Relaxed structures from a DFT study of Cl at the Σ11 (332)[1-10] symmetric tilt grain boundary in bcc Mo

They can include metastable forms and reference structures, such as a clean host or a free molecule. Learned potentials proposed many of the starting structures, and made any amorphous part.

A periodic cell (ClMo152), relaxed in r2SCAN with the first 24 atoms held:
153
Lattice="8.9117 5.225 0 -8.9117 5.225 0 0 0 25.9668" pbc="T T T"
Mo 0 1.098 0.653
Mo -4.456 6.323 0.653
Mo 0 6.323 0.653
Mo 4.456 6.323 0.653
Mo -6.684 4.911 0.96
Mo -2.228 4.911 0.96
Mo 2.228 4.911 0.96
Mo 6.684 4.911 0.96
Mo -4.456 3.46 1.868
Mo 0 3.46 1.868
Mo 4.456 3.46 1.868
Mo 0 8.685 1.868
Mo 0 0.848 24.099
Mo -4.456 6.073 24.099
Mo 0 6.073 24.099
Mo 4.456 6.073 24.099
Mo -2.228 2.299 25.007
Mo 2.228 2.299 25.007
Mo -2.228 7.524 25.007
Mo 2.228 7.524 25.007
Mo -4.456 3.711 25.314
Mo 0 3.711 25.314
Mo 4.456 3.711 25.314
Mo 0 8.936 25.314
Mo -2.229 2.018 2.435
Mo 2.227 2.018 2.441
Mo -2.228 7.242 2.436
Mo 2.227 7.245 2.435
Mo -0.002 0.575 3.134
Mo -4.454 5.799 3.134
Mo 0 5.8 3.138
Mo 4.458 5.801 3.138
Mo -6.683 4.384 3.764
Mo -2.229 4.384 3.766
Mo 2.228 4.389 3.763
Mo 6.686 4.384 3.765
Mo -4.454 2.951 4.47
Mo -0.002 2.953 4.472
Mo 4.455 2.953 4.473
Mo -0.004 8.176 4.471
Mo -2.227 1.522 5.119
Mo 2.229 1.526 5.108
Mo -2.224 6.746 5.117
Mo 2.23 6.745 5.114
Mo -0.002 0.09 5.788
Mo -4.453 5.314 5.789
Mo 0.001 5.316 5.788
Mo 4.457 5.315 5.788
Mo -2.225 3.887 6.457
Mo 2.229 3.883 6.468
Mo -2.229 9.111 6.457
Mo 2.228 9.113 6.452
Mo -0.003 2.459 7.119
Mo -4.445 7.682 7.117
Mo 0.001 7.682 7.129
Mo 4.461 7.682 7.129
Mo -6.683 6.246 7.787
Mo -2.216 6.239 7.809
Mo 6.677 6.24 7.809
Mo 2.229 6.257 7.789
Mo -4.429 4.812 8.44
Mo -0.007 4.837 8.444
Mo 4.468 4.837 8.441
Mo -0.021 10.038 8.441
Mo 2.232 8.619 9.123
Mo -2.245 3.384 9.163
Mo 2.233 3.394 9.151
Mo -2.202 8.609 9.164
Mo -0.046 1.974 9.725
Mo -4.405 7.197 9.721
Mo -0.029 7.193 9.808
Mo 4.492 7.192 9.806
Mo -6.681 5.725 10.321
Mo 2.233 5.806 10.387
Mo -2.218 5.716 10.581
Mo 6.681 5.718 10.58
Mo -0.082 4.276 10.995
Mo 4.549 4.272 10.994
Mo -4.459 4.277 11.053
Mo 0.011 9.502 11.053
Mo 2.235 8.197 11.971
Mo -0.053 1.481 12.296
Cl 2.232 1.705 12.326
Mo 2.235 4.024 12.304
Mo 0.144 6.643 12.328
Mo 4.318 6.642 12.327
Mo -4.396 6.705 12.292
Mo -2.273 2.796 12.551
Mo -2.166 8.019 12.559
Mo -4.428 4.199 13.606
Mo -0.077 4.206 13.637
Mo 4.549 4.208 13.635
Mo -0.015 9.424 13.608
Mo -2.213 5.654 14.07
Mo 6.68 5.653 14.071
Mo -6.678 5.582 14.232
Mo 2.233 5.711 14.251
Mo -0.042 1.868 14.889
Mo -4.404 7.095 14.886
Mo -0.011 7.082 14.863
Mo 4.48 7.084 14.862
Mo -2.237 3.255 15.498
Mo 2.234 3.261 15.483
Mo -2.208 8.478 15.497
Mo 2.233 8.485 15.498
Mo -4.43 4.69 16.182
Mo -0.005 4.702 16.192
Mo 4.471 4.704 16.191
Mo -0.014 9.914 16.183
Mo -6.68 6.101 16.82
Mo -2.219 6.101 16.822
Mo 6.682 6.1 16.821
Mo 2.233 6.112 16.856
Mo 0.003 2.307 17.516
Mo -4.45 7.531 17.515
Mo 0.002 7.534 17.516
Mo 4.462 7.534 17.515
Mo -2.223 3.722 18.178
Mo 2.232 3.722 18.158
Mo -2.228 8.947 18.177
Mo 2.232 8.954 18.171
Mo -4.452 5.15 18.838
Mo -0.003 5.147 18.847
Mo 4.465 5.147 18.846
Mo 0.001 10.374 18.84
Mo -2.226 1.347 19.513
Mo 2.229 1.344 19.517
Mo -2.226 6.572 19.513
Mo 2.229 6.568 19.514
Mo -4.458 2.765 20.178
Mo 0.004 2.765 20.176
Mo 4.454 2.764 20.176
Mo 0.005 7.991 20.177
Mo -6.682 4.19 20.853
Mo -2.229 4.19 20.856
Mo 2.23 4.19 20.855
Mo 6.686 4.189 20.857
Mo -0.002 0.38 21.5
Mo -4.454 5.605 21.499
Mo -0.002 5.606 21.498
Mo 4.457 5.606 21.497
Mo -2.227 1.81 22.202
Mo 2.228 1.809 22.2
Mo -2.227 7.036 22.202
Mo 2.228 7.034 22.204
Mo -4.457 3.213 22.833
Mo -0.001 3.211 22.833
Mo 4.455 3.211 22.833
Mo 0 8.437 22.833
Mo -6.684 4.655 23.529
Mo -2.229 4.654 23.53
Mo 2.228 4.653 23.527
Mo 6.683 4.654 23.53

A periodic cell (ClMo152), relaxed in r2SCAN with the first 24 atoms held:
153
Lattice="8.9117 5.225 0 -8.9117 5.225 0 0 0 25.9668" pbc="T T T"
Mo 0 1.098 0.653
Mo -4.456 6.323 0.653
Mo 0 6.323 0.653
Mo 4.456 6.323 0.653
Mo -6.684 4.911 0.96
Mo -2.228 4.911 0.96
Mo 2.228 4.911 0.96
Mo 6.684 4.911 0.96
Mo -4.456 3.46 1.868
Mo 0 3.46 1.868
Mo 4.456 3.46 1.868
Mo 0 8.685 1.868
Mo 0 0.848 24.099
Mo -4.456 6.073 24.099
Mo 0 6.073 24.099
Mo 4.456 6.073 24.099
Mo -2.228 2.299 25.007
Mo 2.228 2.299 25.007
Mo -2.228 7.524 25.007
Mo 2.228 7.524 25.007
Mo -4.456 3.711 25.314
Mo 0 3.711 25.314
Mo 4.456 3.711 25.314
Mo 0 8.936 25.314
Mo -2.229 2.037 2.443
Mo 2.228 2.037 2.444
Mo -2.228 7.261 2.442
Mo 2.227 7.261 2.442
Mo 0.001 0.596 3.138
Mo -4.457 5.82 3.138
Mo 0.001 5.82 3.138
Mo 4.456 5.821 3.138
Mo -6.683 4.416 3.771
Mo -2.228 4.416 3.77
Mo 2.227 4.416 3.772
Mo 6.684 4.417 3.771
Mo -4.456 2.986 4.478
Mo 0.001 2.987 4.478
Mo 4.453 2.985 4.476
Mo 0.004 8.21 4.475
Mo -2.224 1.571 5.118
Mo 2.228 1.567 5.121
Mo -2.226 6.792 5.119
Mo 2.233 6.792 5.12
Mo 0.005 0.143 5.797
Mo -4.456 5.364 5.802
Mo 0.003 5.364 5.802
Mo 4.454 5.369 5.797
Mo -6.677 3.944 6.469
Mo -2.225 3.946 6.464
Mo 2.228 3.944 6.469
Mo 6.687 3.948 6.455
Mo 0.006 2.522 7.139
Mo -4.459 7.744 7.129
Mo 0.013 7.742 7.129
Mo 4.46 7.747 7.138
Mo -6.676 6.322 7.814
Mo -2.224 6.314 7.803
Mo 2.226 6.322 7.814
Mo 6.687 6.334 7.801
Mo -4.448 4.901 8.469
Mo 0.005 4.9 8.47
Mo 4.449 4.91 8.456
Mo 0.019 10.136 8.456
Mo -2.221 8.718 9.084
Mo -2.221 3.462 9.159
Mo 2.228 3.467 9.169
Mo 2.242 8.692 9.168
Mo 0.015 2.067 9.808
Mo -4.45 7.295 9.788
Mo 0.006 7.295 9.789
Mo 4.452 7.293 9.808
Mo -6.643 5.845 10.515
Mo -2.219 5.83 10.473
Mo 2.203 5.844 10.516
Mo 6.692 5.867 10.48
Mo -4.433 4.433 11.116
Mo -0.007 4.433 11.119
Mo 4.415 4.455 11.097
Mo 0.056 9.678 11.097
Mo -2.221 8.439 11.649
Mo 2.263 2.954 11.95
Mo -2.223 2.92 11.956
Mo 2.204 8.181 11.95
Mo 0.021 1.542 12.327
Mo -4.436 6.783 12.315
Mo -0.007 6.787 12.317
Mo 4.449 6.767 12.325
Mo -4.553 4.007 13.638
Mo 0.102 4.004 13.638
Mo 4.488 4.117 13.644
Mo -2.217 5.018 13.591
Cl -2.253 7.311 13.634
Mo -0.034 9.337 13.644
Mo -6.747 5.456 13.917
Mo 2.297 5.461 13.921
Mo 6.685 5.58 13.933
Mo 0.011 1.688 14.903
Mo -4.506 6.927 14.934
Mo 0.049 6.925 14.931
Mo 4.447 6.915 14.901
Mo -2.227 3.106 15.426
Mo 2.255 3.137 15.453
Mo 2.203 8.364 15.452
Mo -2.226 8.483 15.614
Mo -4.443 4.595 16.15
Mo -0.013 4.594 16.148
Mo 4.444 4.615 16.175
Mo 0.014 9.837 16.175
Mo -6.681 6.002 16.797
Mo -2.228 5.994 16.811
Mo 2.225 6.002 16.797
Mo 6.684 6.018 16.825
Mo 0.007 2.228 17.501
Mo -4.454 7.453 17.518
Mo 0 7.452 17.517
Mo 4.451 7.453 17.502
Mo -2.228 3.641 18.149
Mo 2.225 3.647 18.14
Mo 2.23 8.871 18.141
Mo -2.228 8.889 18.207
Mo -4.456 5.078 18.82
Mo 0.002 5.078 18.821
Mo 4.453 5.085 18.838
Mo 0.005 10.309 18.837
Mo -6.683 6.507 19.497
Mo -2.227 6.501 19.497
Mo 2.225 6.506 19.498
Mo 6.684 6.52 19.502
Mo -4.459 2.714 20.168
Mo 0.003 2.715 20.167
Mo 4.448 2.71 20.171
Mo 0.007 7.935 20.171
Mo -6.68 4.144 20.842
Mo -2.228 4.146 20.841
Mo 2.227 4.145 20.842
Mo 6.684 4.143 20.852
Mo 0 0.347 21.491
Mo -4.454 5.57 21.488
Mo -0.003 5.569 21.488
Mo 4.454 5.571 21.491
Mo -2.227 1.781 22.196
Mo 2.227 1.777 22.197
Mo -2.227 7.003 22.196
Mo 2.229 7.003 22.198
Mo -4.457 3.192 22.826
Mo 0 3.192 22.825
Mo 4.453 3.19 22.828
Mo 0.002 8.415 22.828
Mo -6.684 4.636 23.523
Mo -2.228 4.636 23.526
Mo 2.228 4.636 23.523
Mo 6.683 4.638 23.526

A periodic cell (ClMo151), relaxed in r2SCAN with the first 24 atoms held:
152
Lattice="8.9117 5.225 0 -8.9117 5.225 0 0 0 25.9668" pbc="T T T"
Mo 0 1.098 0.653
Mo -4.456 6.323 0.653
Mo 0 6.323 0.653
Mo 4.456 6.323 0.653
Mo -6.684 4.911 0.96
Mo -2.228 4.911 0.96
Mo 2.228 4.911 0.96
Mo 6.684 4.911 0.96
Mo -4.456 3.46 1.868
Mo 0 3.46 1.868
Mo 4.456 3.46 1.868
Mo 0 8.685 1.868
Mo 0 0.848 24.099
Mo -4.456 6.073 24.099
Mo 0 6.073 24.099
Mo 4.456 6.073 24.099
Mo -2.228 2.299 25.007
Mo 2.228 2.299 25.007
Mo -2.228 7.524 25.007
Mo 2.228 7.524 25.007
Mo -4.456 3.711 25.314
Mo 0 3.711 25.314
Mo 4.456 3.711 25.314
Mo 0 8.936 25.314
Mo 2.228 2.016 2.447
Mo -2.228 7.242 2.447
Mo 2.228 7.241 2.449
Mo -2.227 2.019 2.451
Mo 4.458 5.798 3.147
Mo 0.003 0.572 3.151
Mo -4.454 5.797 3.152
Mo 0.002 5.798 3.151
Mo -6.68 4.38 3.785
Mo -2.225 4.381 3.784
Mo 2.236 4.383 3.79
Mo 6.681 4.385 3.786
Mo -4.453 2.942 4.491
Mo 0.003 2.946 4.491
Mo 4.458 2.947 4.493
Mo 0.001 8.172 4.491
Mo -2.222 1.514 5.145
Mo 2.232 1.519 5.143
Mo -2.224 6.743 5.145
Mo 2.233 6.739 5.147
Mo 0.004 0.084 5.817
Mo -4.449 5.314 5.821
Mo 0.004 5.309 5.816
Mo 4.46 5.305 5.841
Mo -2.224 3.886 6.49
Mo 2.232 3.876 6.49
Mo -2.22 9.099 6.498
Mo 2.235 9.109 6.488
Mo 0.012 2.449 7.16
Mo -4.454 7.677 7.162
Mo 0.008 7.669 7.154
Mo 4.467 7.678 7.151
Mo -6.677 6.238 7.843
Mo 2.233 6.236 7.849
Mo 6.691 6.252 7.846
Mo -2.221 6.232 7.851
Mo -4.45 4.823 8.483
Mo 0.009 4.811 8.48
Mo 4.447 4.837 8.468
Mo 0.017 10.04 8.484
Mo -2.192 8.6 9.136
Mo -2.207 3.385 9.195
Mo 2.253 3.396 9.207
Mo 2.231 8.6 9.174
Mo 0.031 1.963 9.802
Mo -4.498 7.199 9.801
Mo 0.029 7.159 9.807
Mo 4.439 7.198 9.788
Mo -6.686 5.706 10.594
Mo -2.208 5.689 10.592
Mo 2.225 5.713 10.598
Mo 6.704 5.812 10.557
Mo -4.456 4.257 11.005
Mo 0.03 4.259 11.037
Mo 0.031 9.47 11.013
Cl 5.305 3.886 11.186
Mo 4.45 6.63 12.24
Mo -0.031 1.444 12.29
Mo -4.457 6.568 12.321
Mo -0.001 6.675 12.307
Mo 2.166 2.772 12.516
Mo 2.261 8.034 12.511
Mo -2.255 2.831 12.56
Mo -2.153 7.986 12.773
Mo 4.387 4.182 13.466
Mo -4.461 4.211 13.554
Mo -0.015 4.217 13.568
Mo 0 9.446 13.568
Mo 2.23 5.631 14.039
Mo -6.696 5.643 14.071
Mo -2.221 5.645 14.108
Mo 6.676 5.653 14.073
Mo 0.001 1.861 14.805
Mo -4.475 7.091 14.813
Mo 0.024 7.074 14.83
Mo 4.447 7.067 14.767
Mo -2.24 3.251 15.44
Mo 2.224 3.262 15.432
Mo -2.242 8.487 15.443
Mo 2.231 8.478 15.433
Mo -4.461 4.686 16.135
Mo 0.003 4.693 16.143
Mo 4.443 4.706 16.106
Mo -0.002 9.917 16.142
Mo -6.691 6.106 16.785
Mo -2.232 6.102 16.786
Mo 2.233 6.102 16.783
Mo 6.675 6.106 16.77
Mo -0.004 2.305 17.471
Mo -4.462 7.533 17.463
Mo -0.001 7.533 17.476
Mo 4.451 7.527 17.466
Mo -2.233 3.721 18.131
Mo 2.229 3.728 18.13
Mo 2.227 8.949 18.132
Mo -2.237 8.951 18.134
Mo -4.458 5.149 18.81
Mo -0.003 5.148 18.81
Mo 4.455 5.147 18.805
Mo -0.005 10.376 18.81
Mo -2.232 1.348 19.481
Mo 2.224 1.346 19.481
Mo -2.233 6.572 19.485
Mo 2.226 6.572 19.483
Mo -4.46 2.764 20.146
Mo -0.003 2.766 20.147
Mo 4.451 2.764 20.148
Mo -0.002 7.988 20.148
Mo -6.686 4.19 20.828
Mo -2.231 4.191 20.83
Mo 2.225 4.19 20.827
Mo 6.681 4.191 20.826
Mo -0.004 0.381 21.478
Mo -4.46 5.605 21.477
Mo -0.003 5.606 21.478
Mo 4.452 5.605 21.478
Mo -2.23 1.81 22.181
Mo 2.225 1.809 22.182
Mo -2.229 7.035 22.183
Mo 2.227 7.034 22.183
Mo -4.459 3.211 22.82
Mo -0.002 3.212 22.82
Mo 4.453 3.212 22.818
Mo -0.002 8.438 22.819
Mo -6.686 4.655 23.515
Mo -2.23 4.655 23.514
Mo 2.227 4.654 23.516
Mo 6.682 4.654 23.518

A periodic cell (ClMo152), relaxed in r2SCAN with the first 24 atoms held:
153
Lattice="8.9117 5.225 0 -8.9117 5.225 0 0 0 25.9668" pbc="T T T"
Mo 0 1.098 0.653
Mo -4.456 6.323 0.653
Mo 0 6.323 0.653
Mo 4.456 6.323 0.653
Mo -6.684 4.911 0.96
Mo -2.228 4.911 0.96
Mo 2.228 4.911 0.96
Mo 6.684 4.911 0.96
Mo -4.456 3.46 1.868
Mo 0 3.46 1.868
Mo 4.456 3.46 1.868
Mo 0 8.685 1.868
Mo 0 0.848 24.099
Mo -4.456 6.073 24.099
Mo 0 6.073 24.099
Mo 4.456 6.073 24.099
Mo -2.228 2.299 25.007
Mo 2.228 2.299 25.007
Mo -2.228 7.524 25.007
Mo 2.228 7.524 25.007
Mo -4.456 3.711 25.314
Mo 0 3.711 25.314
Mo 4.456 3.711 25.314
Mo 0 8.936 25.314
Mo -2.229 2.031 2.438
Mo 2.227 2.033 2.435
Mo -2.228 7.257 2.438
Mo 2.228 7.26 2.445
Mo 0 0.591 3.138
Mo -4.453 5.816 3.138
Mo -0.002 5.816 3.135
Mo 4.46 5.816 3.136
Mo -6.683 4.413 3.763
Mo -2.227 4.408 3.767
Mo 2.23 4.409 3.766
Mo 6.686 4.407 3.766
Mo -4.453 2.978 4.473
Mo -0.002 2.975 4.469
Mo 4.46 2.975 4.47
Mo -0.001 8.203 4.474
Mo -2.225 1.556 5.121
Mo 2.232 1.554 5.114
Mo -2.223 6.781 5.12
Mo 2.231 6.79 5.106
Mo -0.001 0.127 5.794
Mo -4.449 5.352 5.795
Mo -0.002 5.354 5.79
Mo 4.464 5.354 5.79
Mo 2.231 3.93 6.425
Mo -6.679 3.934 6.461
Mo -2.227 3.925 6.462
Mo 6.691 3.924 6.462
Mo 0 2.5 7.124
Mo -4.443 7.724 7.125
Mo 0.008 7.732 7.131
Mo 4.46 7.732 7.131
Mo -6.678 6.301 7.793
Mo -2.223 6.295 7.814
Mo 2.233 6.312 7.781
Mo 6.69 6.295 7.814
Mo -0.015 4.885 8.438
Mo 4.484 4.886 8.434
Mo -4.443 4.88 8.469
Mo 0 10.104 8.468
Mo 2.234 3.403 9.059
Mo 2.235 8.742 9.143
Mo -2.235 3.429 9.16
Mo -2.204 8.652 9.159
Mo -0.027 1.983 9.786
Mo -4.416 7.208 9.785
Mo -0.014 7.272 9.804
Mo 4.484 7.274 9.803
Mo 2.237 6.07 10.36
Mo -6.679 5.849 10.547
Mo -2.219 5.785 10.537
Mo 6.689 5.787 10.532
Mo 4.565 4.339 11.049
Mo -0.089 4.336 11.055
Mo -4.455 4.353 11.087
Mo 0.014 9.576 11.085
Cl 2.242 3.986 11.279
Mo -2.258 2.886 12.036
Mo -2.184 8.109 12.034
Mo 2.234 8.186 12.06
Mo -0.018 1.457 12.329
Mo -4.436 6.689 12.328
Mo 0.051 6.718 12.338
Mo 4.413 6.72 12.339
Mo 2.222 2.646 13.072
Mo -4.435 4.135 13.637
Mo -0.022 9.358 13.637
Mo -0.017 4.146 13.674
Mo 4.467 4.145 13.67
Mo -2.21 5.548 13.997
Mo 6.661 5.545 14.005
Mo -6.684 5.468 14.098
Mo 2.226 5.602 14.138
Mo -0.035 1.743 14.903
Mo -4.428 6.968 14.902
Mo -0.02 7.004 14.866
Mo 4.471 7.003 14.866
Mo -2.223 3.184 15.468
Mo -2.238 8.409 15.467
Mo 2.225 8.411 15.475
Mo 2.226 3.167 15.577
Mo -4.447 4.623 16.17
Mo -0.016 4.631 16.186
Mo 4.468 4.629 16.185
Mo -0.01 9.848 16.171
Mo -6.685 6.019 16.828
Mo -2.223 6.036 16.817
Mo 2.225 6.041 16.807
Mo 6.673 6.034 16.817
Mo -0.007 2.242 17.524
Mo -4.45 7.466 17.523
Mo -0.007 7.47 17.506
Mo 4.461 7.471 17.504
Mo -2.23 3.669 18.162
Mo 2.226 3.671 18.185
Mo -2.229 8.894 18.162
Mo 2.225 8.887 18.162
Mo -4.456 5.094 18.836
Mo 0 5.103 18.842
Mo 4.454 5.103 18.841
Mo -0.002 10.319 18.835
Mo -6.685 6.519 19.515
Mo -2.228 6.524 19.508
Mo 2.227 6.534 19.507
Mo 6.679 6.524 19.507
Mo -4.457 2.728 20.172
Mo -0.007 2.723 20.177
Mo 4.46 2.723 20.178
Mo -0.003 7.952 20.174
Mo -2.229 4.155 20.849
Mo 6.684 4.154 20.849
Mo -6.685 4.158 20.852
Mo 2.227 4.154 20.852
Mo -0.004 0.353 21.493
Mo -4.457 5.577 21.494
Mo -0.002 5.578 21.493
Mo 4.454 5.578 21.494
Mo -2.23 1.785 22.2
Mo 2.228 1.788 22.201
Mo -2.228 7.011 22.201
Mo 2.228 7.012 22.198
Mo -4.457 3.196 22.829
Mo -0.002 3.196 22.831
Mo 4.455 3.196 22.831
Mo -0.002 8.422 22.83
Mo -6.685 4.641 23.527
Mo -2.228 4.641 23.527
Mo 2.226 4.643 23.531
Mo 6.682 4.641 23.528

A periodic cell (ClMo151), relaxed in r2SCAN with the first 24 atoms held:
152
Lattice="8.9117 5.225 0 -8.9117 5.225 0 0 0 25.9668" pbc="T T T"
Mo 0 1.098 0.653
Mo -4.456 6.323 0.653
Mo 0 6.323 0.653
Mo 4.456 6.323 0.653
Mo -6.684 4.911 0.96
Mo -2.228 4.911 0.96
Mo 2.228 4.911 0.96
Mo 6.684 4.911 0.96
Mo -4.456 3.46 1.868
Mo 0 3.46 1.868
Mo 4.456 3.46 1.868
Mo 0 8.685 1.868
Mo 0 0.848 24.099
Mo -4.456 6.073 24.099
Mo 0 6.073 24.099
Mo 4.456 6.073 24.099
Mo -2.228 2.299 25.007
Mo 2.228 2.299 25.007
Mo -2.228 7.524 25.007
Mo 2.228 7.524 25.007
Mo -4.456 3.711 25.314
Mo 0 3.711 25.314
Mo 4.456 3.711 25.314
Mo 0 8.936 25.314
Mo -2.229 2.027 2.446
Mo 2.227 2.026 2.447
Mo 2.228 7.251 2.449
Mo -2.229 7.248 2.451
Mo 0.001 0.584 3.144
Mo -4.457 5.807 3.144
Mo 0.001 5.807 3.144
Mo 4.456 5.807 3.144
Mo -6.683 4.397 3.777
Mo -2.227 4.393 3.781
Mo 2.227 4.395 3.777
Mo 6.685 4.398 3.776
Mo -4.454 2.963 4.486
Mo -0.002 2.963 4.485
Mo 4.458 2.965 4.485
Mo -0.003 8.19 4.485
Mo -2.226 1.534 5.132
Mo 2.227 1.54 5.133
Mo -2.227 6.764 5.129
Mo 2.234 6.765 5.132
Mo 0.002 0.11 5.809
Mo -4.457 5.334 5.809
Mo 0.003 5.334 5.811
Mo 4.457 5.334 5.809
Mo -2.225 3.908 6.485
Mo 2.225 3.905 6.478
Mo -2.226 9.128 6.488
Mo 2.234 9.129 6.477
Mo -4.461 7.704 7.139
Mo 0.013 7.703 7.138
Mo -0.002 2.48 7.152
Mo 4.465 7.706 7.152
Mo -6.692 6.267 7.832
Mo -2.226 6.268 7.831
Mo 2.242 6.266 7.831
Mo 6.687 6.276 7.829
Mo -4.46 4.848 8.479
Mo 0.012 4.849 8.48
Mo 4.454 4.854 8.473
Mo 0.011 10.078 8.472
Mo -2.224 3.416 9.187
Mo 2.213 3.406 9.18
Mo -2.224 8.649 9.153
Mo 2.253 8.631 9.181
Mo -0.005 2.006 9.827
Mo -4.487 7.246 9.769
Mo 0.037 7.246 9.767
Mo 4.471 7.23 9.825
Mo -6.697 5.769 10.548
Mo -2.224 5.84 10.47
Mo 2.252 5.767 10.548
Mo 6.689 5.763 10.504
Mo -4.454 4.348 11.092
Mo 0.008 4.349 11.092
Mo 4.428 4.347 11.059
Mo 0.039 9.574 11.059
Mo -2.225 2.924 12.018
Mo 2.245 8.084 12.046
Mo 2.22 2.856 12.053
Mo -0.049 1.484 12.329
Mo -4.463 6.712 12.313
Mo 0.016 6.71 12.309
Mo 4.511 6.709 12.329
Cl -2.222 7.439 12.391
Mo -4.46 4.16 13.632
Mo 0.005 4.161 13.632
Mo 4.461 4.15 13.642
Mo 0 9.375 13.643
Mo -6.717 5.554 13.969
Mo 2.262 5.552 13.97
Mo -2.226 5.6 14.073
Mo 6.687 5.612 14.061
Mo 0.006 1.809 14.846
Mo 4.452 7.034 14.846
Mo -4.498 7.029 14.894
Mo 0.041 7.029 14.893
Mo -2.227 3.214 15.461
Mo 2.224 3.222 15.452
Mo -2.226 8.444 15.512
Mo 2.234 8.444 15.45
Mo -4.463 4.659 16.148
Mo 0.009 4.658 16.148
Mo 4.451 4.664 16.144
Mo 0.008 9.889 16.144
Mo -6.692 6.066 16.785
Mo -2.228 6.066 16.788
Mo 2.236 6.068 16.785
Mo 6.684 6.078 16.788
Mo 0.003 2.274 17.487
Mo -4.465 7.498 17.5
Mo 0.011 7.497 17.5
Mo 4.456 7.499 17.487
Mo -2.228 3.696 18.138
Mo 2.227 3.696 18.142
Mo -2.228 8.92 18.131
Mo 2.229 8.922 18.141
Mo -4.456 5.121 18.817
Mo 0.002 5.121 18.817
Mo 4.457 5.123 18.817
Mo 0.001 10.348 18.817
Mo -2.228 1.318 19.488
Mo 2.225 1.32 19.489
Mo -2.228 6.544 19.492
Mo 2.231 6.544 19.488
Mo -4.456 2.745 20.157
Mo -0.001 2.745 20.157
Mo 4.457 2.746 20.158
Mo -0.002 7.972 20.158
Mo -6.683 4.171 20.835
Mo -2.228 4.17 20.835
Mo 2.228 4.171 20.835
Mo 6.684 4.172 20.839
Mo -0.001 0.368 21.482
Mo -4.459 5.591 21.482
Mo 0 5.591 21.482
Mo 4.454 5.593 21.482
Mo -2.228 1.798 22.189
Mo 2.228 1.796 22.189
Mo -2.228 7.021 22.189
Mo 2.229 7.022 22.189
Mo -4.457 3.203 22.823
Mo -0.001 3.204 22.823
Mo 4.454 3.203 22.824
Mo 0 8.427 22.824
Mo -6.685 4.647 23.519
Mo -2.229 4.649 23.519
Mo 2.227 4.648 23.518
Mo 6.683 4.648 23.517
